Relaxed structures from a DFT study of Cr on Al's site at the coherent twin boundary on (111) in Al (Fm-3m)

They can include metastable forms and reference structures, such as a clean host or a free molecule. Learned potentials proposed many of the starting structures, and made any amorphous part.

A guest at one site (Al191Cr, net moment 3.1 μB), relaxed in r2SCAN:
192
Lattice="8.4746 -4.8928 0 0 9.7857 0 0 0 37.0074" pbc="T T T"
Al 5.65 -3.262 2.259
Al 1.432 -0.782 2.26
Al 4.218 -0.782 2.26
Al 7.063 -0.816 2.26
Al 0.039 1.631 2.26
Cr 2.825 1.631 2.26
Al 5.611 1.631 2.26
Al 1.432 4.044 2.26
Al 4.218 4.044 2.26
Al 7.062 4.077 2.26
Al 0 6.524 2.259
Al 2.825 6.524 2.26
Al 1.434 0.828 4.533
Al 4.216 0.828 4.533
Al 2.825 3.237 4.533
Al 7.08 -4.065 4.562
Al 5.63 -1.622 4.562
Al 8.453 -1.618 4.571
Al 7.044 0.828 4.562
Al 5.672 3.275 4.571
Al 1.411 5.686 4.562
Al 4.239 5.686 4.562
Al 2.825 8.129 4.571
Al 0.02 8.164 4.562
Al 2.825 -0.002 6.849
Al 1.411 2.447 6.849
Al 4.239 2.447 6.849
Al 7.058 -2.443 6.873
Al 0.008 0.005 6.869
Al 5.642 0.005 6.869
Al 8.469 0.002 6.873
Al 7.067 2.45 6.873
Al 2.825 4.884 6.869
Al 5.655 4.895 6.873
Al 1.414 7.334 6.873
Al 4.236 7.334 6.873
Al 5.65 -3.262 9.202
Al 1.413 -0.816 9.196
Al 4.236 -0.816 9.196
Al 7.062 -0.815 9.198
Al 0 1.632 9.196
Al 2.825 1.631 9.186
Al 5.649 1.632 9.196
Al 1.412 4.077 9.196
Al 4.238 4.077 9.196
Al 7.062 4.077 9.198
Al 0 6.524 9.202
Al 2.825 6.523 9.198
Al 4.237 -2.446 11.526
Al 7.063 -2.446 11.526
Al 0 0 11.525
Al 2.825 0.001 11.525
Al 5.65 0 11.525
Al 1.413 2.446 11.525
Al 4.237 2.446 11.525
Al 7.062 2.447 11.526
Al 0 4.892 11.526
Al 2.825 4.893 11.525
Al 5.65 4.892 11.526
Al 1.413 7.34 11.526
Al 7.063 -4.077 13.832
Al 2.825 -1.631 13.832
Al 5.65 -1.63 13.832
Al 1.412 0.815 13.831
Al 4.238 0.815 13.831
Al 7.062 0.815 13.832
Al 0 3.262 13.832
Al 2.825 3.262 13.831
Al 5.65 3.262 13.832
Al 1.413 5.708 13.832
Al 4.237 5.708 13.832
Al 0 8.155 13.832
Al 5.65 -3.262 16.145
Al 1.413 -0.816 16.144
Al 4.237 -0.816 16.144
Al 7.062 -0.815 16.145
Al 0 1.631 16.144
Al 2.825 1.631 16.144
Al 5.65 1.631 16.144
Al 1.412 4.077 16.144
Al 4.238 4.077 16.144
Al 7.062 4.077 16.145
Al 0 6.524 16.145
Al 2.825 6.524 16.145
Al 4.237 -2.446 18.454
Al 7.063 -2.446 18.454
Al 0 0 18.454
Al 2.825 0 18.454
Al 5.65 0 18.454
Al 1.412 2.446 18.454
Al 4.237 2.446 18.454
Al 7.062 2.446 18.454
Al 0 4.892 18.454
Al 2.825 4.893 18.454
Al 5.649 4.892 18.454
Al 1.413 7.34 18.454
Al 7.063 -4.077 20.763
Al 2.825 -1.631 20.764
Al 5.649 -1.63 20.763
Al 1.413 0.816 20.763
Al 4.237 0.816 20.763
Al 7.062 0.816 20.763
Al 0 3.262 20.764
Al 2.825 3.261 20.763
Al 5.65 3.262 20.764
Al 1.413 5.708 20.763
Al 4.237 5.708 20.763
Al 0 8.155 20.763
Al 5.65 -3.262 23.076
Al 1.413 -0.815 23.076
Al 4.237 -0.815 23.076
Al 7.062 -0.815 23.076
Al 0 1.631 23.076
Al 2.825 1.631 23.075
Al 5.65 1.631 23.076
Al 1.413 4.077 23.076
Al 4.237 4.077 23.076
Al 7.062 4.077 23.076
Al 0 6.524 23.076
Al 2.825 6.524 23.076
Al 4.237 -2.446 25.383
Al 7.062 -2.446 25.383
Al 0 0 25.384
Al 2.825 0 25.383
Al 5.649 0 25.384
Al 1.412 2.447 25.383
Al 4.238 2.447 25.383
Al 7.062 2.447 25.383
Al 0 4.892 25.383
Al 2.825 4.892 25.384
Al 5.65 4.892 25.383
Al 1.413 7.339 25.383
Al 7.063 -4.077 27.712
Al 2.825 -1.631 27.712
Al 5.649 -1.631 27.712
Al 1.413 0.816 27.711
Al 4.237 0.816 27.711
Al 7.062 0.816 27.712
Al 0 3.262 27.712
Al 2.825 3.261 27.711
Al 5.649 3.262 27.712
Al 1.412 5.708 27.712
Al 4.237 5.708 27.712
Al 0 8.155 27.712
Al 4.238 -2.446 30.039
Al 7.063 -2.447 30.039
Al 0 0 30.039
Al 2.825 0 30.04
Al 5.65 0 30.039
Al 1.412 2.446 30.04
Al 4.237 2.446 30.04
Al 7.062 2.446 30.039
Al 0.001 4.893 30.039
Al 2.825 4.893 30.039
Al 5.649 4.893 30.039
Al 1.412 7.34 30.039
Al 5.65 -3.262 32.342
Al 1.412 -0.815 32.347
Al 4.238 -0.815 32.347
Al 7.063 -0.816 32.345
Al 0 1.63 32.347
Al 5.649 1.63 32.347
Al 1.414 4.078 32.347
Al 4.236 4.078 32.347
Al 7.061 4.077 32.345
Al 0 6.524 32.342
Al 2.825 6.525 32.345
Al 2.825 1.631 32.357
Al 2.825 -1.623 34.658
Al 5.655 -1.633 34.655
Al 1.411 0.815 34.676
Al 4.239 0.815 34.676
Al 7.067 0.812 34.655
Al 0.007 3.258 34.658
Al 2.825 3.263 34.676
Al 5.643 3.258 34.658
Al 8.469 3.26 34.655
Al 1.413 5.714 34.655
Al 4.236 5.714 34.655
Al 7.057 5.704 34.655
Al 7.08 -2.458 36.967
Al 4.239 -2.425 36.967
Al 2.825 0.024 36.995
Al 5.672 -0.013 36.958
Al 1.433 2.435 36.995
Al 4.217 2.435 36.995
Al 7.044 2.435 36.967
Al 0.019 4.883 36.967
Al 2.825 4.918 36.958
Al 5.631 4.883 36.967
Al 8.453 4.88 36.958
Al 1.411 7.361 36.967

A guest at one site (Al191Cr, net moment 3.1 μB), relaxed in r2SCAN:
192
Lattice="8.4746 -4.8928 0 0 9.7857 0 0 0 37.0074" pbc="T T T"
Al 5.65 -3.262 2.266
Al 1.411 -0.813 2.271
Al 4.239 -0.813 2.271
Al 7.064 -0.816 2.27
Al 0.001 1.629 2.271
Al 2.825 1.631 2.282
Al 5.649 1.629 2.271
Al 1.415 4.077 2.271
Al 4.235 4.077 2.271
Al 7.061 4.077 2.27
Al 0 6.524 2.266
Al 2.825 6.525 2.27
Al 2.825 -1.623 4.581
Al 5.655 -1.634 4.58
Al 1.412 0.815 4.601
Al 4.238 0.815 4.601
Al 7.067 0.813 4.58
Al 0.007 3.258 4.581
Al 2.825 3.262 4.601
Al 5.643 3.258 4.581
Al 8.47 3.259 4.58
Al 1.413 5.714 4.58
Al 4.237 5.714 4.58
Al 7.057 5.705 4.58
Al 7.082 -2.46 6.891
Al 4.239 -2.423 6.891
Al 2.825 0.024 6.921
Al 5.674 -0.014 6.877
Al 1.434 2.434 6.921
Al 4.216 2.434 6.921
Al 7.043 2.433 6.891
Al 0.021 4.883 6.891
Al 2.825 4.921 6.877
Al 5.628 4.883 6.891
Al 8.45 4.879 6.877
Al 1.411 7.363 6.891
Al 5.65 -3.262 9.203
Al 1.422 -0.776 9.203
Al 4.228 -0.776 9.203
Al 7.064 -0.817 9.203
Al 0.039 1.619 9.203
Cr 2.825 1.631 9.203
Al 5.611 1.619 9.203
Al 1.442 4.05 9.203
Al 4.208 4.05 9.203
Al 7.06 4.076 9.203
Al 0 6.524 9.203
Al 2.825 6.526 9.203
Al 7.082 -2.46 11.516
Al 4.239 -2.423 11.516
Al 2.825 0.024 11.485
Al 5.674 -0.014 11.53
Al 1.434 2.434 11.485
Al 4.216 2.434 11.485
Al 7.043 2.433 11.516
Al 0.021 4.883 11.516
Al 2.825 4.921 11.53
Al 5.628 4.883 11.516
Al 8.45 4.879 11.53
Al 1.411 7.363 11.516
Al 2.825 -1.623 13.826
Al 5.655 -1.634 13.827
Al 1.412 0.815 13.806
Al 4.238 0.815 13.806
Al 7.067 0.813 13.827
Al 0.007 3.258 13.826
Al 2.825 3.262 13.806
Al 5.643 3.258 13.826
Al 8.47 3.259 13.827
Al 1.413 5.714 13.827
Al 4.237 5.714 13.827
Al 7.057 5.705 13.827
Al 5.65 -3.262 16.141
Al 1.411 -0.813 16.136
Al 4.239 -0.813 16.136
Al 7.064 -0.816 16.137
Al 0.001 1.629 16.136
Al 2.825 1.631 16.125
Al 5.649 1.629 16.136
Al 1.415 4.077 16.136
Al 4.235 4.077 16.136
Al 7.061 4.077 16.137
Al 0 6.524 16.141
Al 2.825 6.525 16.137
Al 4.237 -2.446 18.447
Al 7.063 -2.447 18.447
Al -0.001 0 18.449
Al 2.825 0 18.446
Al 5.65 0 18.449
Al 1.413 2.446 18.446
Al 4.237 2.446 18.446
Al 7.062 2.446 18.447
Al 0 4.892 18.447
Al 2.825 4.893 18.449
Al 5.649 4.892 18.447
Al 1.413 7.34 18.447
Al 7.062 -4.077 20.756
Al 2.825 -1.631 20.756
Al 5.65 -1.631 20.756
Al 1.412 0.815 20.757
Al 4.238 0.815 20.757
Al 7.062 0.816 20.756
Al 0 3.262 20.756
Al 2.825 3.262 20.757
Al 5.65 3.262 20.756
Al 1.412 5.708 20.756
Al 4.237 5.708 20.756
Al 0 8.155 20.756
Al 5.65 -3.262 23.07
Al 1.412 -0.816 23.07
Al 4.237 -0.816 23.07
Al 7.062 -0.815 23.07
Al 0 1.631 23.07
Al 2.825 1.631 23.07
Al 5.65 1.631 23.07
Al 1.412 4.078 23.07
Al 4.238 4.078 23.07
Al 7.062 4.077 23.07
Al 0 6.524 23.07
Al 2.825 6.524 23.07
Al 4.237 -2.446 25.378
Al 7.062 -2.446 25.378
Al 0 0 25.378
Al 2.825 -0.001 25.379
Al 5.65 0 25.378
Al 1.412 2.447 25.379
Al 4.238 2.447 25.379
Al 7.062 2.446 25.378
Al 0 4.893 25.378
Al 2.825 4.893 25.378
Al 5.65 4.893 25.378
Al 1.412 7.339 25.378
Al 7.062 -4.077 27.707
Al 5.65 -1.631 27.707
Al 8.473 -1.63 27.707
Al 1.412 0.815 27.707
Al 4.238 0.815 27.707
Al 7.062 0.816 27.707
Al 2.825 3.262 27.707
Al 5.651 3.263 27.707
Al 1.412 5.708 27.707
Al 4.237 5.708 27.707
Al 0 8.155 27.707
Al 2.825 8.153 27.707
Al 4.237 -2.446 30.036
Al 7.062 -2.446 30.036
Al 0 0 30.036
Al 2.825 -0.001 30.036
Al 5.65 0 30.036
Al 1.412 2.447 30.036
Al 4.238 2.447 30.036
Al 7.062 2.446 30.036
Al 0 4.893 30.036
Al 2.825 4.893 30.036
Al 5.65 4.893 30.036
Al 1.412 7.339 30.036
Al 5.65 -3.262 32.344
Al 1.412 -0.816 32.344
Al 4.237 -0.816 32.344
Al 7.062 -0.815 32.344
Al 0 1.631 32.344
Al 2.825 1.631 32.344
Al 5.65 1.631 32.344
Al 1.412 4.078 32.344
Al 4.238 4.078 32.344
Al 7.062 4.077 32.344
Al 0 6.524 32.344
Al 2.825 6.524 32.344
Al 7.062 -4.077 34.658
Al 2.825 -1.631 34.658
Al 5.65 -1.631 34.658
Al 1.412 0.815 34.657
Al 4.238 0.815 34.657
Al 7.062 0.816 34.658
Al 0 3.262 34.658
Al 2.825 3.262 34.657
Al 5.65 3.262 34.658
Al 1.412 5.708 34.658
Al 4.237 5.708 34.658
Al 0 8.155 34.658
Al 4.237 -2.446 36.967
Al 7.063 -2.447 36.967
Al -0.001 0 36.966
Al 2.825 0 36.968
Al 5.65 0 36.966
Al 1.413 2.446 36.968
Al 4.237 2.446 36.968
Al 7.062 2.446 36.967
Al 0 4.892 36.967
Al 2.825 4.893 36.966
Al 5.649 4.892 36.967
Al 1.413 7.34 36.967

A guest at one site (Al191Cr, net moment 3.3 μB), relaxed in r2SCAN:
192
Lattice="8.4746 -4.8928 0 0 9.7857 0 0 0 37.0074" pbc="T T T"
Al 5.658 -3.266 2.27
Al 1.412 -0.815 2.289
Al 4.241 -0.819 2.267
Al 7.063 -0.811 2.267
Al 0 1.63 2.289
Al 2.817 1.626 2.27
Al 5.645 1.629 2.267
Al 1.411 4.082 2.267
Al 4.234 4.074 2.267
Al 7.063 4.078 2.289
Al 0 6.533 2.27
Al 2.83 6.522 2.267
Al 7.085 -4.091 4.612
Al 2.844 -1.642 4.573
Al 5.667 -1.641 4.581
Al 1.39 0.802 4.612
Al 4.22 0.805 4.581
Al 7.062 0.836 4.581
Al 0 3.284 4.573
Al 2.807 3.252 4.581
Al 5.631 3.251 4.573
Al 1.413 5.728 4.581
Al 4.255 5.698 4.581
Al 0 8.181 4.612
Al 7.082 -2.477 6.879
Al 4.24 -2.448 6.874
Cr 0 0 6.909
Al 2.789 -0.002 6.879
Al 5.65 0 6.876
Al 1.393 2.416 6.879
Al 4.235 2.445 6.874
Al 7.079 2.478 6.879
Al 0 4.896 6.874
Al 2.825 4.893 6.876
Al 5.686 4.891 6.879
Al 1.396 7.371 6.879
Al 5.626 -3.248 9.202
Al 1.399 -0.807 9.179
Al 4.225 -0.806 9.19
Al 7.06 -0.831 9.19
Al 0 1.615 9.179
Al 2.848 1.645 9.202
Al 5.664 1.637 9.19
Al 1.414 4.062 9.19
Al 4.25 4.087 9.19
Al 7.076 4.085 9.179
Al 0 6.497 9.202
Al 2.81 6.53 9.19
Al 4.233 -2.444 11.518
Al 7.061 -2.449 11.515
Al 0 0 11.516
Al 2.823 0.002 11.515
Al 5.65 0 11.515
Al 1.413 2.443 11.515
Al 4.242 2.449 11.518
Al 7.065 2.447 11.515
Al 0 4.888 11.518
Al 2.825 4.893 11.515
Al 5.652 4.895 11.515
Al 1.409 7.34 11.515
Al 7.06 -4.076 13.824
Al 2.825 -1.631 13.827
Al 5.649 -1.63 13.825
Al 1.415 0.817 13.824
Al 4.239 0.815 13.825
Al 7.062 0.814 13.825
Al 0 3.262 13.827
Al 2.826 3.263 13.825
Al 5.65 3.262 13.827
Al 1.413 5.707 13.825
Al 4.236 5.708 13.825
Al 0 8.152 13.824
Al 5.651 -3.263 16.138
Al 1.413 -0.816 16.137
Al 4.236 -0.816 16.139
Al 7.063 -0.816 16.139
Al 0 1.631 16.137
Al 2.824 1.63 16.138
Al 5.65 1.632 16.139
Al 1.411 4.077 16.139
Al 4.238 4.077 16.139
Al 7.062 4.077 16.137
Al 0 6.525 16.138
Al 2.825 6.525 16.139
Al 4.238 -2.447 18.449
Al 7.062 -2.445 18.448
Al 2.826 -0.001 18.448
Al 5.65 0 18.45
Al 1.412 2.447 18.448
Al 4.237 2.446 18.449
Al 7.061 2.446 18.448
Al 0 4.893 18.449
Al 2.825 4.893 18.45
Al 5.649 4.892 18.448
Al 1.413 7.339 18.448
Al 0 0 18.45
Al 7.062 -4.077 20.759
Al 2.824 -1.631 20.758
Al 5.65 -1.631 20.758
Al 1.413 0.816 20.759
Al 4.237 0.815 20.758
Al 7.062 0.816 20.758
Al 0 3.261 20.758
Al 2.825 3.262 20.758
Al 5.65 3.262 20.758
Al 1.412 5.709 20.758
Al 4.238 5.708 20.758
Al 0 8.154 20.759
Al 5.65 -3.262 23.073
Al 1.412 -0.815 23.072
Al 4.237 -0.816 23.072
Al 7.062 -0.816 23.072
Al 0 1.631 23.072
Al 2.825 1.631 23.073
Al 5.65 1.631 23.072
Al 1.412 4.077 23.072
Al 4.238 4.077 23.072
Al 7.062 4.077 23.072
Al 0 6.524 23.073
Al 2.825 6.524 23.072
Al 4.237 -2.446 25.38
Al 7.062 -2.447 25.38
Al 0 0 25.379
Al 2.825 0 25.38
Al 5.65 0 25.38
Al 1.413 2.446 25.38
Al 4.238 2.447 25.38
Al 7.063 2.446 25.38
Al 0 4.892 25.38
Al 2.825 4.893 25.38
Al 5.65 4.893 25.38
Al 1.412 7.339 25.38
Al 7.062 -4.077 27.708
Al 2.825 -1.631 27.709
Al 5.65 -1.631 27.709
Al 1.413 0.816 27.708
Al 4.237 0.816 27.709
Al 7.062 0.815 27.709
Al 0 3.262 27.709
Al 2.825 3.262 27.709
Al 5.65 3.262 27.709
Al 1.412 5.708 27.709
Al 4.237 5.709 27.709
Al 0 8.154 27.708
Al 4.237 -2.446 30.038
Al 7.062 -2.446 30.038
Al 0 0 30.038
Al 2.825 0 30.038
Al 5.65 0 30.039
Al 1.413 2.446 30.038
Al 4.237 2.446 30.038
Al 7.062 2.446 30.038
Al 0 4.893 30.038
Al 2.825 4.893 30.039
Al 5.65 4.893 30.038
Al 1.412 7.339 30.038
Al 5.65 -3.262 32.346
Al 1.413 -0.816 32.345
Al 4.237 -0.815 32.346
Al 7.062 -0.816 32.346
Al 0 1.631 32.345
Al 2.825 1.631 32.346
Al 5.65 1.631 32.346
Al 1.412 4.077 32.346
Al 4.237 4.077 32.346
Al 7.062 4.077 32.345
Al 0 6.524 32.346
Al 2.825 6.524 32.346
Al 7.063 -4.078 34.658
Al 2.825 -1.631 34.659
Al 5.65 -1.631 34.658
Al 1.412 0.815 34.658
Al 4.237 0.815 34.658
Al 7.062 0.816 34.658
Al 0 3.262 34.659
Al 2.825 3.262 34.658
Al 5.649 3.262 34.659
Al 1.412 5.709 34.658
Al 4.238 5.708 34.658
Al 0 8.155 34.658
Al 4.239 -2.447 36.967
Al 7.064 -2.446 36.969
Al 0 0 36.978
Al 2.824 -0.001 36.969
Al 5.65 0 36.963
Al 1.411 2.447 36.969
Al 4.236 2.445 36.967
Al 7.061 2.448 36.969
Al 0 4.895 36.967
Al 2.825 4.893 36.963
Al 5.65 4.892 36.969
Al 1.413 7.34 36.969

A guest at one site (Al191Cr, net moment 3 μB), relaxed in r2SCAN:
192
Lattice="8.4746 -4.8928 0 0 9.7857 0 0 0 37.0074" pbc="T T T"
Al 1.412 -0.791 2.297
Al 4.26 -0.829 2.26
Al 7.082 -0.825 2.269
Al 0.022 1.619 2.297
Al 2.803 1.619 2.297
Al 5.631 1.619 2.269
Al 8.473 1.653 2.269
Al 1.412 4.104 2.26
Al 4.217 4.068 2.269
Al 7.039 4.064 2.26
Al 2.826 6.546 2.269
Al 5.668 6.511 2.269
Al 7.103 -4.077 4.571
Al 2.805 -1.596 4.571
Al 5.649 -1.63 4.573
Cr 1.412 0.815 4.558
Al 4.197 0.816 4.571
Al 7.062 0.815 4.573
Al 0.02 3.227 4.571
Al 2.805 3.227 4.571
Al 5.651 3.263 4.573
Al 1.412 5.707 4.573
Al 4.237 5.708 4.573
Al 0.02 8.19 4.571
Al 0.024 0.014 6.836
Al 2.801 0.014 6.836
Al 1.412 2.419 6.836
Al 7.041 -2.434 6.878
Al 5.63 0.013 6.869
Al 8.473 -0.024 6.869
Al 4.259 2.459 6.878
Al 7.083 2.457 6.869
Al 2.826 4.869 6.869
Al 5.669 4.906 6.869
Al 1.412 7.314 6.878
Al 4.216 7.35 6.869
Al 1.412 -0.816 9.176
Al 4.23 -0.811 9.196
Al 7.059 -0.812 9.2
Al 0 1.631 9.176
Al 2.825 1.631 9.176
Al 5.654 1.632 9.2
Al 8.473 1.627 9.2
Al 1.412 4.069 9.196
Al 4.24 4.081 9.2
Al 7.07 4.082 9.196
Al 2.826 6.519 9.2
Al 5.645 6.525 9.2
Al 4.237 -2.445 11.525
Al 7.064 -2.447 11.526
Al 0.002 0.001 11.516
Al 2.823 0.001 11.516
Al 5.648 -0.001 11.525
Al 1.412 2.444 11.516
Al 4.236 2.446 11.526
Al 7.062 2.448 11.525
Al 0.001 4.892 11.525
Al 2.824 4.892 11.525
Al 5.651 4.892 11.525
Al 1.412 7.341 11.526
Al 2.826 -1.63 13.828
Al 5.651 -1.632 13.829
Al 1.412 0.815 13.829
Al 4.237 0.814 13.828
Al 7.062 0.815 13.831
Al 0.001 3.262 13.828
Al 2.824 3.262 13.828
Al 5.649 3.261 13.829
Al 8.474 3.263 13.828
Al 1.412 5.71 13.829
Al 4.237 5.708 13.831
Al 7.062 5.707 13.828
Al 5.65 -3.262 16.142
Al 1.412 -0.815 16.143
Al 4.238 -0.816 16.143
Al 7.063 -0.815 16.142
Al 0 1.631 16.143
Al 2.825 1.631 16.143
Al 5.649 1.63 16.142
Al 1.412 4.078 16.143
Al 4.237 4.077 16.142
Al 7.061 4.077 16.143
Al 0 6.524 16.142
Al 2.825 6.524 16.142
Al 4.237 -2.446 18.452
Al 7.063 -2.447 18.452
Al 0 0 18.451
Al 2.825 0 18.451
Al 5.65 0 18.452
Al 1.412 2.447 18.451
Al 4.237 2.446 18.452
Al 7.062 2.447 18.452
Al 0 4.893 18.452
Al 2.825 4.893 18.452
Al 5.65 4.893 18.452
Al 1.412 7.34 18.452
Al 7.063 -4.077 20.762
Al 2.824 -1.631 20.762
Al 5.65 -1.631 20.762
Al 1.412 0.815 20.762
Al 4.237 0.816 20.762
Al 7.062 0.815 20.762
Al 0 3.261 20.762
Al 2.825 3.261 20.762
Al 5.65 3.262 20.762
Al 1.412 5.708 20.762
Al 4.237 5.708 20.762
Al 0.001 8.155 20.762
Al 5.65 -3.262 23.074
Al 1.412 -0.815 23.075
Al 4.238 -0.816 23.074
Al 7.063 -0.816 23.074
Al 0.001 1.63 23.075
Al 2.824 1.63 23.075
Al 5.649 1.631 23.074
Al 1.412 4.078 23.074
Al 4.237 4.077 23.074
Al 7.062 4.077 23.074
Al 0 6.524 23.074
Al 2.825 6.524 23.074
Al 4.238 -2.446 25.382
Al 7.063 -2.447 25.382
Al 0 0 25.382
Al 2.825 0 25.382
Al 5.65 0 25.382
Al 1.412 2.447 25.382
Al 4.237 2.446 25.382
Al 7.062 2.446 25.382
Al 0 4.893 25.382
Al 2.825 4.893 25.382
Al 5.65 4.892 25.382
Al 1.412 7.34 25.382
Al 7.062 -4.078 27.71
Al 2.825 -1.631 27.71
Al 5.65 -1.631 27.71
Al 1.412 0.815 27.711
Al 4.238 0.815 27.71
Al 7.062 0.815 27.71
Al 0 3.263 27.71
Al 2.825 3.263 27.71
Al 5.649 3.262 27.71
Al 1.412 5.709 27.71
Al 4.237 5.708 27.71
Al 0 8.154 27.71
Al 4.237 -2.446 30.039
Al 7.062 -2.446 30.039
Al 0 0 30.038
Al 2.825 0 30.038
Al 5.65 0 30.039
Al 1.412 2.447 30.038
Al 4.237 2.446 30.039
Al 7.062 2.446 30.039
Al 0 4.893 30.039
Al 2.825 4.893 30.039
Al 5.65 4.893 30.039
Al 1.412 7.339 30.039
Al 5.65 -3.262 32.345
Al 1.412 -0.815 32.346
Al 4.238 -0.816 32.345
Al 7.063 -0.816 32.345
Al 0 1.631 32.346
Al 2.825 1.631 32.346
Al 5.649 1.631 32.345
Al 1.412 4.078 32.345
Al 4.237 4.077 32.345
Al 7.061 4.077 32.345
Al 0 6.524 32.345
Al 2.825 6.524 32.345
Al 2.826 -1.63 34.66
Al 5.651 -1.632 34.658
Al 1.412 0.815 34.67
Al 4.237 0.814 34.66
Al 7.062 0.815 34.653
Al 0.002 3.262 34.66
Al 2.823 3.262 34.66
Al 5.649 3.261 34.658
Al 8.474 3.263 34.66
Al 1.412 5.71 34.658
Al 4.237 5.708 34.653
Al 7.063 5.707 34.66
Al 4.243 -2.449 36.964
Al 7.068 -2.45 36.965
Al 2.827 -0.001 36.984
Al 5.655 -0.004 36.964
Al 1.412 2.448 36.984
Al 4.231 2.443 36.965
Al 7.057 2.444 36.964
Al 0 4.899 36.964
Al 2.824 4.899 36.964
Al 5.645 4.889 36.964
Al 8.473 4.892 36.984
Al 1.412 7.346 36.965

A guest at one site (Al191Cr, net moment 3 μB), relaxed in r2SCAN:
192
Lattice="8.4746 -4.8928 0 0 9.7857 0 0 0 37.0074" pbc="T T T"
Al 1.392 -0.803 2.22
Al 0 1.607 2.22
Al 7.083 4.089 2.22
Al 5.627 -3.249 2.26
Al 4.218 -0.803 2.251
Al 7.061 -0.838 2.251
Al 2.847 1.644 2.26
Al 5.67 1.641 2.251
Al 1.413 4.055 2.251
Al 4.256 4.089 2.251
Al 0 6.498 2.26
Al 2.805 6.534 2.251
Al 7.061 -4.076 4.544
Al 1.414 0.816 4.544
Al 0 8.153 4.544
Al 2.819 -1.627 4.565
Al 5.645 -1.629 4.567
Al 4.242 0.818 4.567
Al 7.063 0.81 4.567
Al 0 3.255 4.565
Al 2.83 3.264 4.567
Al 5.656 3.265 4.565
Al 1.412 5.703 4.567
Al 4.233 5.711 4.567
Al 4.236 -2.446 6.87
Al 7.062 -2.449 6.869
Al 0 0 6.859
Al 2.823 0.001 6.869
Al 5.65 0 6.874
Al 1.413 2.444 6.869
Al 4.239 2.447 6.87
Al 7.064 2.447 6.869
Al 0 4.891 6.87
Al 2.825 4.893 6.874
Al 5.651 4.894 6.869
Al 1.41 7.34 6.869
Al 5.65 -3.262 9.198
Al 1.412 -0.815 9.198
Al 4.236 -0.815 9.198
Al 7.063 -0.816 9.198
Al 0 1.631 9.198
Al 2.824 1.631 9.198
Al 5.65 1.632 9.198
Al 1.412 4.077 9.198
Al 4.238 4.077 9.198
Al 7.062 4.077 9.198
Al 0 6.524 9.198
Al 2.824 6.525 9.198
Al 4.237 -2.446 11.526
Al 7.062 -2.446 11.525
Al 0 0 11.529
Al 2.826 0 11.525
Al 5.65 0 11.527
Al 1.413 2.447 11.525
Al 4.238 2.447 11.526
Al 7.062 2.446 11.525
Al 0 4.893 11.526
Al 2.825 4.893 11.527
Al 5.649 4.893 11.525
Al 1.413 7.339 11.525
Al 7.061 -4.077 13.833
Al 2.824 -1.631 13.833
Al 5.65 -1.631 13.833
Al 1.413 0.816 13.833
Al 4.237 0.816 13.833
Al 7.062 0.815 13.833
Al 0 3.261 13.833
Al 2.825 3.262 13.833
Al 5.65 3.262 13.833
Al 1.412 5.708 13.833
Al 4.237 5.708 13.833
Al 0 8.154 13.833
Al 5.65 -3.262 16.146
Al 1.412 -0.815 16.146
Al 4.237 -0.815 16.146
Al 7.062 -0.816 16.146
Al 0 1.63 16.146
Al 2.825 1.631 16.146
Al 5.65 1.631 16.146
Al 1.412 4.077 16.146
Al 4.238 4.077 16.146
Al 7.063 4.078 16.146
Al 0 6.524 16.146
Al 2.825 6.524 16.146
Al 4.237 -2.446 18.455
Al 7.063 -2.447 18.455
Al 0 0 18.455
Al 2.824 0 18.455
Al 5.65 0 18.455
Al 1.412 2.446 18.455
Al 4.237 2.446 18.455
Al 7.063 2.447 18.455
Al 0 4.893 18.455
Al 2.825 4.893 18.455
Al 5.65 4.893 18.455
Al 1.412 7.34 18.455
Al 7.063 -4.078 20.765
Al 2.825 -1.631 20.764
Al 5.65 -1.631 20.765
Al 1.412 0.815 20.765
Al 4.237 0.815 20.765
Al 7.062 0.816 20.765
Al 0 3.262 20.764
Al 2.825 3.261 20.765
Al 5.65 3.262 20.764
Al 1.412 5.709 20.765
Al 4.238 5.708 20.765
Al 0 8.155 20.765
Al 5.65 -3.262 23.077
Al 1.413 -0.816 23.077
Al 4.237 -0.816 23.078
Al 7.062 -0.815 23.078
Al 0 1.632 23.077
Al 2.824 1.631 23.077
Al 5.65 1.631 23.078
Al 1.412 4.077 23.078
Al 4.237 4.077 23.078
Al 7.061 4.077 23.077
Al 0 6.524 23.077
Al 2.825 6.524 23.078
Al 4.238 -2.447 25.385
Al 7.062 -2.446 25.385
Al 0 0 25.382
Al 2.826 0 25.385
Al 5.65 0 25.384
Al 1.413 2.447 25.385
Al 4.237 2.446 25.385
Al 7.062 2.446 25.385
Al 0 4.893 25.385
Al 2.825 4.893 25.384
Al 5.649 4.893 25.385
Al 1.413 7.338 25.385
Al 7.062 -4.077 27.713
Al 2.824 -1.631 27.712
Al 5.65 -1.632 27.712
Al 1.412 0.815 27.713
Al 4.236 0.815 27.712
Al 7.063 0.816 27.712
Al 0 3.261 27.712
Al 2.824 3.261 27.712
Al 5.65 3.262 27.712
Al 1.412 5.709 27.712
Al 4.238 5.708 27.712
Al 0 8.155 27.713
Al 4.239 -2.447 30.04
Al 7.064 -2.447 30.042
Al 2.823 -0.001 30.042
Al 5.65 0 30.036
Al 1.41 2.446 30.042
Al 4.236 2.446 30.04
Al 7.062 2.449 30.042
Al 0 4.895 30.04
Al 2.825 4.893 30.036
Al 5.651 4.891 30.042
Al 1.413 7.341 30.042
Al 0 0 30.052
Al 5.656 -3.265 32.346
Al 4.242 -0.818 32.344
Al 7.063 -0.81 32.344
Al 2.819 1.627 32.346
Al 5.645 1.629 32.344
Al 1.412 4.083 32.344
Al 4.233 4.074 32.344
Al 0 6.531 32.346
Al 2.83 6.521 32.344
Al 1.414 -0.816 32.367
Al 0 1.633 32.367
Al 7.061 4.076 32.367
Al 7.083 -4.089 34.69
Al 2.847 -1.644 34.65
Al 5.67 -1.641 34.659
Al 1.392 0.803 34.69
Al 4.218 0.803 34.659
Al 7.061 0.838 34.659
Al 5.627 3.249 34.65
Al 0 3.288 34.65
Al 2.805 3.251 34.659
Al 1.413 5.731 34.659
Al 4.256 5.696 34.659
Al 0 8.179 34.69
Al 7.082 -2.481 36.959
Al 4.237 -2.446 36.959
Cr 0 0 36.959
Al 2.785 0 36.959
Al 5.65 0 36.959
Al 1.393 2.412 36.959
Al 4.237 2.446 36.959
Al 7.082 2.481 36.959
Al 0 4.893 36.959
Al 2.825 4.893 36.959
Al 5.689 4.893 36.959
Al 1.393 7.374 36.959
